Relaxed point defects in SiC (P63mc)

Each is one defect in a periodic cell, named by the atoms that it adds and removes. Nearby atoms may have rearranged, and its site needn't be the most stable one. Unless it was free, the lattice is the bulk crystal's, which may come from another functional.

One interstitial Ni atom (C78NiSi78, charge +1, atomic moments summing to 0.8 μB), loosely relaxed in r2SCAN:
157
Lattice="10.7639 2.6634 5.0481 6.1508 5.3267 -10.0961 -1.5377 7.9901 10.0961" pbc="T T T"
Ni 6.203 5.297 -8.489
Si 7.787 6.331 -7.454
C 4.599 6.223 -5.622
C 7.7 6.227 -5.612
C 10.763 6.215 -5.648
Si 4.598 4.434 -5.009
Si 7.701 4.433 -5.015
Si 6.147 7.118 -5.009
Si 9.245 7.115 -4.998
Si 12.297 7.104 -5.024
C 4.61 4.442 -3.122
C 7.687 4.441 -3.126
C 6.147 7.105 -3.123
C 9.223 7.105 -3.116
C 12.282 7.104 -3.125
C 15.299 7.054 -3.133
C 7.686 9.761 -3.132
C 10.754 9.769 -3.127
C 13.808 9.783 -3.132
Si 3.073 3.552 -2.498
Si 6.148 3.552 -2.497
Si 4.609 6.218 -2.494
Si 7.684 6.217 -2.498
Si 10.753 6.213 -2.493
Si 13.792 6.203 -2.485
Si 6.149 8.881 -2.499
Si 9.221 8.881 -2.496
Si 12.276 8.879 -2.495
Si 15.273 8.935 -2.425
C 1.548 0.895 -0.622
C 3.075 3.555 -0.601
C 6.147 3.554 -0.605
C 4.612 6.219 -0.601
C 7.685 6.216 -0.606
C 10.759 6.216 -0.6
C 13.829 6.214 -0.599
C 6.152 8.879 -0.602
C 9.226 8.877 -0.604
C 12.296 8.88 -0.6
C 4.615 11.531 -0.621
C 7.718 11.526 -0.631
C 10.767 11.542 -0.604
C 13.835 11.545 -0.602
Si 3.081 1.781 0.015
Si 1.539 4.446 0.023
Si 4.614 4.444 0.025
Si 7.683 4.441 0.021
Si 10.76 4.44 0.021
Si 3.074 7.102 0.025
Si 6.151 7.102 0.026
Si 9.221 7.103 0.022
Si 12.293 7.105 0.03
Si 4.614 9.76 0.016
Si 7.693 9.759 0.022
Si 10.758 9.767 0.026
Si 13.819 9.778 0.045
Si 6.195 12.406 -0.047
Si 9.236 12.429 0.021
Si 12.299 12.432 0.024
C 3.119 1.801 1.918
C 0.003 1.866 1.914
C 1.536 4.442 1.922
C 4.619 4.449 1.921
C 7.686 4.439 1.914
C 10.764 4.442 1.918
C 3.072 7.095 1.922
C 6.157 7.098 1.922
C 9.226 7.1 1.916
C 12.303 7.106 1.921
C 4.616 9.718 1.919
C 7.698 9.755 1.921
C 10.766 9.764 1.922
C 13.835 9.769 1.93
C 6.255 12.372 1.892
C 9.243 12.429 1.921
C 12.306 12.427 1.919
C 15.376 12.426 1.917
Si 6.153 3.553 2.545
Si 9.221 3.555 2.531
Si 1.535 6.218 2.549
Si 4.618 6.219 2.549
Si 7.691 6.21 2.545
Si 10.763 6.222 2.534
Si 9.234 8.87 2.548
Si 10.776 11.537 2.55
Si 12.299 14.202 2.533
Si 3.087 3.578 2.552
Si 3.06 8.857 2.552
Si 6.167 8.86 2.554
Si 12.301 8.879 2.553
Si 4.564 11.4 2.643
Si 7.738 11.515 2.564
Si 13.84 11.544 2.551
Si 9.251 14.204 2.552
C -0.004 3.56 4.448
C 3.077 3.555 4.447
C 6.148 3.552 4.444
C 9.215 3.558 4.43
C 1.538 6.215 4.445
C 4.615 6.217 4.444
C 7.689 6.216 4.444
C 10.763 6.24 4.426
C 3.074 8.876 4.447
C 6.152 8.877 4.45
C 9.226 8.88 4.444
C 12.302 8.881 4.447
C 10.765 11.539 4.446
C 13.839 11.542 4.448
C 12.281 14.193 4.425
C 4.609 11.526 4.485
C 7.697 11.538 4.453
Si 10.763 4.48 5.02
Si 13.805 15.073 5.021
Si 1.539 4.441 5.073
Si 4.614 4.444 5.074
Si 7.682 4.443 5.062
Si 3.077 7.1 5.071
Si 6.152 7.101 5.075
Si 9.221 7.11 5.071
Si 4.613 9.742 5.098
Si 1.535 9.762 5.073
Si 7.691 9.761 5.08
Si 10.764 9.765 5.073
Si 9.233 12.429 5.079
Si 12.298 12.424 5.072
C 0.004 7.101 6.965
C 3.079 7.104 6.964
C 6.145 7.11 6.97
C 9.215 7.119 6.969
C 1.541 9.769 6.965
C 4.61 9.764 6.981
C 7.683 9.771 6.973
C 10.761 9.767 6.969
C 9.223 12.43 6.973
C 12.296 12.427 6.971
Si 1.548 6.209 7.576
Si 4.612 6.218 7.596
Si 7.677 6.236 7.6
Si 10.749 6.26 7.609
Si 0.004 8.883 7.577
Si 3.072 8.876 7.598
Si 6.148 8.882 7.602
Si 9.22 8.89 7.597
Si 7.685 11.543 7.6
Si 10.756 11.538 7.598
C 3.074 8.877 9.494
C 6.149 8.88 9.495
C 9.223 8.881 9.493
C 7.684 11.544 9.494
C 10.761 11.542 9.494
Si 9.219 7.107 10.121
Si 4.612 9.769 10.117
Si 7.685 9.768 10.118
Si 10.763 9.765 10.116
C 4.619 9.769 12.012
C 7.688 9.765 12.014
Si 9.226 8.874 12.626

One interstitial Co atom (C32CoSi32, charge +3), loosely relaxed in r2SCAN:
65
Lattice="7.6885 2.6634 -5.0481 -1.5377 7.9901 -5.0481 7.6885 2.6634 5.0481" pbc="T T T"
C 4.629 9.797 -8.192
C 7.636 9.794 -8.193
Si 6.132 8.831 -7.491
Si 3.038 8.868 -7.54
C 7.673 6.318 -5.68
C 3.063 8.88 -5.652
C 9.197 8.892 -5.662
C 10.664 11.499 -5.681
C 4.629 6.212 -5.638
C 6.124 8.899 -5.627
Si 7.668 4.647 -5.087
Si 12.109 12.339 -5.088
Si 4.587 4.452 -4.977
Si 3.109 7.101 -5.022
Si 6.122 7.143 -5.002
Si 9.226 7.134 -5.023
Si 10.735 9.747 -5.023
Si 4.59 9.782 -5.007
Si 7.668 9.775 -5.013
Co 7.679 2.668 -4.326
C 7.667 4.407 -3.143
C 1.519 4.452 -3.135
C 4.582 4.455 -3.101
C 10.753 4.452 -3.117
C 3.053 7.108 -3.134
C 6.132 7.112 -3.101
C 9.216 7.096 -3.134
C 12.294 7.104 -3.091
C 4.592 9.768 -3.11
C 7.681 9.767 -3.115
C 10.763 9.773 -3.133
C 13.819 9.766 -3.117
Si -0.013 3.574 -2.522
Si 3.05 3.563 -2.479
Si 1.542 6.209 -2.504
Si 4.59 6.227 -2.478
Si 7.676 6.248 -2.49
Si 10.761 6.22 -2.482
Si 3.047 8.873 -2.522
Si 6.138 8.904 -2.508
Si 9.231 8.872 -2.529
Si 12.293 8.873 -2.482
Si 6.08 3.591 -2.435
Si 9.256 3.588 -2.443
C 1.499 0.877 -0.566
C 3.053 3.558 -0.59
C 6.126 3.563 -0.572
C 9.193 3.56 -0.579
C 4.594 6.226 -0.589
C 7.678 6.22 -0.601
C 10.772 6.199 -0.59
C 13.853 6.204 -0.559
C 9.306 8.83 -0.641
C 6.139 8.915 -0.565
Si 7.661 4.446 0.041
Si 10.713 4.441 0.046
Si 9.242 7.071 0.026
Si 7.856 9.668 -0.044
Si 3.073 1.795 0.058
Si 4.595 4.447 0.052
Si 6.13 7.092 0.058
C 10.745 4.448 1.948
C 7.674 4.452 1.938
Si 6.152 3.548 2.544
Si 9.195 3.545 2.541

One interstitial Co atom (C32CoSi32, charge +1, atomic moments summing to 1.9 μB), loosely relaxed in r2SCAN:
65
Lattice="7.6885 2.6634 -5.0481 -1.5377 7.9901 -5.0481 7.6885 2.6634 5.0481" pbc="T T T"
Co 6.152 10.649 -9.222
C 4.575 9.747 -8.172
C 7.724 9.743 -8.17
Si 3.06 8.864 -7.553
Si 6.149 8.832 -7.528
C 4.629 6.213 -5.666
C 7.691 6.282 -5.702
C 3.075 8.871 -5.661
C 6.147 8.885 -5.653
C 9.229 8.873 -5.665
C 10.703 11.502 -5.701
Si 7.687 4.579 -5.103
Si 12.176 12.356 -5.103
Si 4.605 4.44 -5.032
Si 3.103 7.097 -5.042
Si 6.144 7.119 -5.032
Si 9.24 7.112 -5.041
Si 10.758 9.744 -5.041
Si 4.608 9.769 -5.036
Si 7.691 9.762 -5.035
C 1.543 4.437 -3.151
C 3.078 7.096 -3.152
C 9.229 7.096 -3.15
C 10.768 9.763 -3.151
C 4.599 4.445 -3.141
C 10.769 4.445 -3.146
C 7.684 4.477 -3.124
C 6.15 7.104 -3.139
C 12.299 7.102 -3.138
C 4.608 9.764 -3.138
C 7.692 9.761 -3.138
C 13.834 9.755 -3.147
Si 3.072 3.547 -2.512
Si 6.107 3.574 -2.479
Si 9.263 3.572 -2.48
Si 1.557 6.201 -2.509
Si 4.613 6.217 -2.512
Si 7.69 6.231 -2.506
Si 10.768 6.215 -2.513
Si 3.066 8.866 -2.541
Si 6.15 8.88 -2.522
Si 9.242 8.866 -2.543
Si 12.301 8.871 -2.513
C 9.293 8.836 -0.655
C 1.548 0.889 -0.615
C 3.076 3.549 -0.619
C 9.216 3.548 -0.605
C 6.145 3.553 -0.604
C 4.612 6.212 -0.619
C 7.693 6.214 -0.614
C 10.771 6.197 -0.618
C 13.831 6.217 -0.613
C 6.152 8.865 -0.615
Si 7.816 9.689 -0.054
Si 3.083 1.78 0.014
Si 4.608 4.44 0.015
Si 7.682 4.439 0.013
Si 10.743 4.433 0.018
Si 6.149 7.09 0.013
Si 9.242 7.077 0.007
C 7.685 4.44 1.91
C 10.761 4.435 1.911
Si 6.148 3.549 2.526
Si 9.222 3.546 2.526
Si 7.692 6.226 2.506

One interstitial Co atom (C32CoSi32, charge -1), loosely relaxed in r2SCAN:
65
Lattice="7.6885 2.6634 -5.0481 -1.5377 7.9901 -5.0481 7.6885 2.6634 5.0481" pbc="T T T"
Co 6.166 10.648 -8.446
C 4.496 9.717 -8.165
C 7.811 9.694 -8.163
Si 6.159 8.79 -7.486
Si 3.059 8.864 -7.533
C 7.694 6.221 -5.664
C 10.762 11.537 -5.663
C 4.616 6.217 -5.645
C 3.069 8.87 -5.638
C 6.155 8.861 -5.618
C 9.244 8.869 -5.64
Si 4.614 4.44 -5.022
Si 7.686 4.438 -5.023
Si 0.005 7.101 -5.02
Si 3.075 7.098 -5.014
Si 6.16 7.088 -5.003
Si 9.228 7.098 -5.016
Si 4.609 9.762 -5.022
Si 7.701 9.76 -5.022
Si 10.769 9.769 -5.016
Si 12.302 12.434 -5.023
C 1.554 4.425 -3.121
C 4.585 4.457 -3.127
C 10.793 4.461 -3.127
C 7.674 4.568 -3.117
C 3.098 7.098 -3.121
C 6.157 7.114 -3.122
C 9.229 7.117 -3.122
C 12.286 7.113 -3.122
C 13.836 9.732 -3.128
C 4.614 9.774 -3.129
C 7.691 9.766 -3.128
C 10.755 9.759 -3.122
Si 0.01 3.549 -2.502
Si 3.077 3.536 -2.495
Si 1.57 6.197 -2.486
Si 4.629 6.223 -2.495
Si 7.693 6.239 -2.486
Si 10.759 6.225 -2.494
Si 3.084 8.873 -2.502
Si 6.15 8.884 -2.509
Si 9.229 8.879 -2.5
Si 12.292 8.88 -2.494
Si 6.077 3.595 -2.443
Si 9.307 3.593 -2.438
C 1.553 0.897 -0.627
C 3.08 3.547 -0.597
C 6.136 3.561 -0.572
C 9.245 3.559 -0.57
C 4.62 6.215 -0.597
C 7.694 6.227 -0.59
C 10.765 6.213 -0.598
C 13.82 6.227 -0.63
C 6.152 8.863 -0.627
C 9.237 8.873 -0.612
Si 3.074 1.772 0.028
Si 4.602 4.447 0.046
Si 7.691 4.448 0.026
Si 10.782 4.441 0.047
Si 6.155 7.108 0.027
Si 9.231 7.107 0.034
C 7.683 4.437 1.919
C 10.758 4.431 1.927
Si 6.14 3.56 2.539
Si 9.222 3.551 2.539

One interstitial Co atom (C32CoSi32, charge -3), loosely relaxed in r2SCAN:
65
Lattice="7.6885 2.6634 -5.0481 -1.5377 7.9901 -5.0481 7.6885 2.6634 5.0481" pbc="T T T"
Co 6.158 10.648 -8.445
C 4.484 9.705 -8.182
C 7.823 9.692 -8.176
Si 6.161 8.818 -7.48
Si 3.061 8.87 -7.544
C 4.603 6.223 -5.668
C 7.693 6.194 -5.688
C 10.786 11.548 -5.687
C 6.157 8.847 -5.621
C 3.063 8.866 -5.65
C 9.254 8.862 -5.65
Si 7.685 4.323 -5.014
Si 3.052 7.096 -5.034
Si 6.166 7.064 -5.032
Si 9.216 7.085 -5.039
Si -0.1 7.16 -5.011
Si 4.609 9.755 -5.043
Si 7.705 9.756 -5.048
Si 10.774 9.783 -5.038
Si 12.4 12.49 -5.015
C 4.593 4.451 -3.154
C 10.782 4.457 -3.15
C 6.157 7.103 -3.153
C 12.275 7.118 -3.154
C 13.834 9.743 -3.151
C 4.611 9.774 -3.155
C 7.691 9.765 -3.156
C 1.553 4.427 -3.139
C 7.679 4.581 -3.133
C 3.094 7.096 -3.138
C 9.223 7.117 -3.141
C 10.751 9.762 -3.14
Si 3.08 3.534 -2.519
Si 0.006 3.554 -2.512
Si 1.563 6.201 -2.494
Si 4.631 6.22 -2.519
Si 7.689 6.231 -2.496
Si 10.752 6.224 -2.514
Si 3.078 8.872 -2.513
Si 6.146 8.868 -2.541
Si 9.227 8.878 -2.508
Si 12.288 8.884 -2.514
Si 6.1 3.58 -2.44
Si 9.284 3.573 -2.432
C 1.586 0.918 -0.693
C 13.78 6.249 -0.696
C 6.15 8.821 -0.694
C 3.077 3.551 -0.621
C 6.127 3.565 -0.578
C 9.257 3.561 -0.573
C 4.613 6.214 -0.621
C 7.693 6.23 -0.602
C 10.752 6.22 -0.62
C 9.21 8.887 -0.632
Si 3.065 1.77 -0.004
Si 7.696 4.448 0.005
Si 10.806 4.445 0.016
Si 4.586 4.454 0.021
Si 6.15 7.113 -0.004
Si 9.22 7.125 0.014
Si 12.3 7.104 -0.014
C 7.68 4.438 1.893
C 10.765 4.435 1.894
Si 6.125 3.567 2.506
Si 9.233 3.562 2.508

One interstitial Co atom (C32CoSi32, charge -2, atomic moments summing to 0.3 μB), loosely relaxed in r2SCAN:
65
Lattice="7.6885 2.6634 -5.0481 -1.5377 7.9901 -5.0481 7.6885 2.6634 5.0481" pbc="T T T"
Co 6.163 10.649 -8.431
C 4.492 9.71 -8.165
C 7.818 9.692 -8.161
Si 6.161 8.806 -7.471
Si 3.062 8.867 -7.529
C 7.694 6.202 -5.666
C 10.779 11.545 -5.666
C 4.61 6.221 -5.645
C 3.067 8.867 -5.634
C 6.158 8.853 -5.607
C 9.253 8.865 -5.634
Si 4.614 4.441 -5.032
Si 7.687 4.38 -5.01
Si -0.047 7.131 -5.006
Si 3.063 7.097 -5.014
Si 6.165 7.075 -5.007
Si 9.221 7.09 -5.017
Si 4.61 9.759 -5.024
Si 7.706 9.757 -5.026
Si 10.773 9.778 -5.017
Si 12.353 12.462 -5.01
C 1.554 4.425 -3.119
C 4.592 4.453 -3.131
C 10.786 4.458 -3.128
C 7.677 4.576 -3.117
C 3.097 7.098 -3.119
C 6.156 7.107 -3.127
C 9.227 7.116 -3.121
C 12.28 7.117 -3.128
C 13.835 9.74 -3.128
C 4.614 9.774 -3.133
C 7.692 9.766 -3.132
C 10.754 9.761 -3.121
Si 3.081 3.537 -2.496
Si 0.008 3.551 -2.498
Si 1.567 6.199 -2.48
Si 4.63 6.22 -2.497
Si 7.692 6.235 -2.481
Si 10.756 6.224 -2.492
Si 3.082 8.874 -2.498
Si 6.15 8.875 -2.515
Si 9.229 8.878 -2.495
Si 12.291 8.882 -2.493
Si 6.092 3.587 -2.431
Si 9.294 3.582 -2.423
C 1.573 0.908 -0.652
C 13.8 6.239 -0.655
C 6.152 8.839 -0.652
C 3.079 3.55 -0.598
C 6.133 3.563 -0.564
C 9.254 3.561 -0.559
C 4.617 6.214 -0.598
C 7.695 6.229 -0.586
C 10.758 6.217 -0.597
C 9.221 8.883 -0.613
Si 3.071 1.771 0.023
Si 4.597 4.45 0.043
Si 7.695 4.448 0.024
Si 10.797 4.443 0.041
Si 6.153 7.11 0.023
Si 9.226 7.118 0.034
C 7.683 4.437 1.915
C 10.764 4.435 1.921
Si 6.132 3.564 2.531
Si 9.23 3.557 2.533

One interstitial Co atom (C32CoSi32, charge +2, atomic moments summing to 1 μB), loosely relaxed in r2SCAN:
65
Lattice="7.6885 2.6634 -5.0481 -1.5377 7.9901 -5.0481 7.6885 2.6634 5.0481" pbc="T T T"
Co 6.158 10.653 -9.328
C 4.624 9.795 -8.184
C 7.703 9.754 -8.152
Si 6.152 8.837 -7.501
Si 3.049 8.875 -7.54
C 7.673 6.307 -5.678
C 10.676 11.506 -5.677
C 4.618 6.222 -5.643
C 3.061 8.885 -5.649
C 6.128 8.898 -5.63
C 9.212 8.884 -5.642
Si 7.638 4.62 -5.088
Si 12.13 12.375 -5.099
Si 4.581 4.454 -5.005
Si 3.101 7.106 -5.018
Si 6.123 7.138 -5.007
Si 9.226 7.126 -5.017
Si 4.592 9.782 -5.009
Si 7.674 9.772 -5.012
Si 10.743 9.751 -5.018
C 1.527 4.445 -3.129
C 7.668 4.434 -3.126
C 4.582 4.454 -3.116
C 10.753 4.451 -3.119
C 3.063 7.106 -3.13
C 6.137 7.113 -3.108
C 9.213 7.099 -3.129
C 12.278 7.113 -3.116
C 4.591 9.775 -3.112
C 7.679 9.767 -3.114
C 10.762 9.778 -3.129
C 13.821 9.765 -3.121
Si -0.011 3.573 -2.52
Si 3.053 3.557 -2.486
Si 9.255 3.571 -2.454
Si 1.55 6.206 -2.484
Si 4.596 6.228 -2.487
Si 7.675 6.24 -2.487
Si 10.754 6.221 -2.488
Si 3.049 8.873 -2.519
Si 6.137 8.899 -2.501
Si 9.229 8.875 -2.523
Si 12.29 8.879 -2.488
Si 6.086 3.594 -2.445
C 1.496 0.875 -0.558
C 3.052 3.554 -0.596
C 6.124 3.564 -0.577
C 9.195 3.556 -0.582
C 4.595 6.225 -0.597
C 7.674 6.22 -0.596
C 10.758 6.202 -0.594
C 13.806 6.233 -0.6
C 9.299 8.833 -0.637
C 6.138 8.901 -0.573
Si 4.588 4.45 0.041
Si 7.663 4.446 0.039
Si 10.717 4.441 0.041
Si 6.131 7.096 0.047
Si 9.234 7.073 0.031
Si 7.844 9.662 -0.013
Si 3.065 1.791 0.053
C 7.668 4.45 1.937
C 10.745 4.441 1.945
Si 6.125 3.564 2.542
Si 9.192 3.544 2.551

One interstitial Co atom (C78CoSi78, atomic moments summing to 0.9 μB), relaxed in r2SCAN:
157
Lattice="10.7639 2.6634 5.0481 6.1508 5.3267 -10.0961 -1.5377 7.9901 10.0961" pbc="T T T"
Co 6.221 5.286 -8.502
Si 7.769 6.303 -7.462
C 4.604 6.22 -5.628
C 7.704 6.226 -5.609
C 10.764 6.213 -5.648
Si 4.603 4.434 -5.015
Si 6.15 7.115 -5.016
Si 9.242 7.112 -5
Si 12.3 7.101 -5.023
C 4.611 4.441 -3.122
C 7.689 4.44 -3.123
C 15.281 7.05 -3.13
C 6.148 7.105 -3.122
C 9.225 7.104 -3.114
C 12.281 7.098 -3.125
C 7.69 9.761 -3.13
C 10.759 9.767 -3.126
C 13.818 9.777 -3.132
Si 3.075 3.551 -2.497
Si 6.15 3.552 -2.499
Si 4.612 6.217 -2.495
Si 7.685 6.218 -2.499
Si 10.756 6.213 -2.494
Si 13.807 6.204 -2.489
Si 6.151 8.881 -2.498
Si 9.225 8.879 -2.496
Si 12.289 8.875 -2.499
Si 15.309 8.915 -2.448
C 1.55 0.896 -0.624
C 3.076 3.555 -0.6
C 6.148 3.553 -0.604
C 4.614 6.219 -0.6
C 7.687 6.216 -0.605
C 10.762 6.214 -0.6
C 13.829 6.211 -0.596
C 6.153 8.88 -0.6
C 9.229 8.876 -0.602
C 12.301 8.877 -0.601
C 4.615 11.53 -0.623
C 7.718 11.526 -0.63
C 10.77 11.541 -0.604
C 13.84 11.543 -0.603
Si 3.077 1.778 0.022
Si 1.537 4.442 0.025
Si 4.614 4.443 0.025
Si 7.684 4.441 0.019
Si 10.763 4.439 0.022
Si 3.075 7.103 0.027
Si 6.153 7.104 0.026
Si 9.224 7.101 0.023
Si 12.298 7.102 0.029
Si 4.614 9.766 0.023
Si 7.696 9.762 0.025
Si 10.764 9.765 0.025
Si 13.829 9.772 0.039
Si 6.19 12.41 -0.021
Si 9.235 12.426 0.025
Si 12.304 12.429 0.024
C 3.113 1.801 1.922
C -0.003 1.884 1.917
C 1.54 4.45 1.923
C 7.684 4.442 1.909
C 10.765 4.44 1.916
C 4.619 4.45 1.921
C 3.073 7.098 1.923
C 6.156 7.101 1.922
C 9.228 7.098 1.917
C 12.304 7.104 1.922
C 4.613 9.726 1.923
C 7.704 9.751 1.923
C 10.769 9.763 1.922
C 13.838 9.768 1.929
C 6.278 12.362 1.898
C 9.252 12.426 1.923
C 12.311 12.427 1.919
C 15.379 12.427 1.917
Si 3.085 3.572 2.55
Si 6.152 3.554 2.545
Si 9.219 3.557 2.53
Si 1.537 6.218 2.548
Si 4.617 6.22 2.548
Si 7.691 6.212 2.545
Si 10.765 6.218 2.539
Si 3.065 8.865 2.55
Si 9.235 8.869 2.548
Si 10.779 11.539 2.549
Si 9.244 14.203 2.55
Si 12.302 14.203 2.538
Si 6.164 8.869 2.552
Si 12.303 8.878 2.552
Si 4.58 11.431 2.636
Si 7.733 11.519 2.56
Si 13.844 11.544 2.552
C 3.077 3.555 4.448
C 6.146 3.552 4.444
C 9.203 3.565 4.413
C 1.539 6.216 4.445
C 4.615 6.217 4.445
C 7.689 6.218 4.444
C 10.764 6.232 4.427
C 3.075 8.877 4.447
C 9.229 8.879 4.445
C 12.303 8.88 4.447
C 10.768 11.54 4.446
C 13.84 11.542 4.449
C 12.288 14.196 4.426
C -0.001 3.563 4.451
C 6.153 8.878 4.451
C 4.612 11.523 4.49
C 7.701 11.535 4.455
Si 10.753 4.459 5.043
Si 13.817 15.092 5.043
Si 1.539 4.441 5.074
Si 4.613 4.442 5.073
Si 7.684 4.442 5.062
Si 3.077 7.102 5.071
Si 6.153 7.102 5.074
Si 9.227 7.106 5.073
Si 4.613 9.747 5.097
Si 1.536 9.763 5.074
Si 7.693 9.762 5.079
Si 10.765 9.765 5.073
Si 6.163 12.424 5.078
Si 9.233 12.427 5.078
Si 12.301 12.429 5.074
C 0.006 7.1 6.966
C 3.081 7.103 6.964
C 6.15 7.107 6.97
C 9.22 7.121 6.971
C 1.543 9.767 6.965
C 4.612 9.761 6.983
C 7.685 9.77 6.974
C 10.761 9.766 6.97
C 9.224 12.429 6.974
C 12.293 12.421 6.972
Si 1.549 6.209 7.582
Si 4.616 6.215 7.596
Si 7.687 6.227 7.596
Si 10.757 6.247 7.606
Si 0.004 8.881 7.584
Si 3.074 8.875 7.601
Si 6.151 8.879 7.602
Si 9.222 8.887 7.597
Si 7.687 11.543 7.599
Si 10.759 11.537 7.597
C 3.076 8.877 9.496
C 6.152 8.878 9.496
C 9.225 8.881 9.493
C 7.686 11.543 9.493
C 10.762 11.54 9.493
Si 9.225 7.106 10.122
Si 4.613 9.767 10.119
Si 7.688 9.767 10.119
Si 10.764 9.765 10.119
C 4.62 9.769 12.013
C 7.689 9.767 12.012
Si 9.227 8.875 12.632
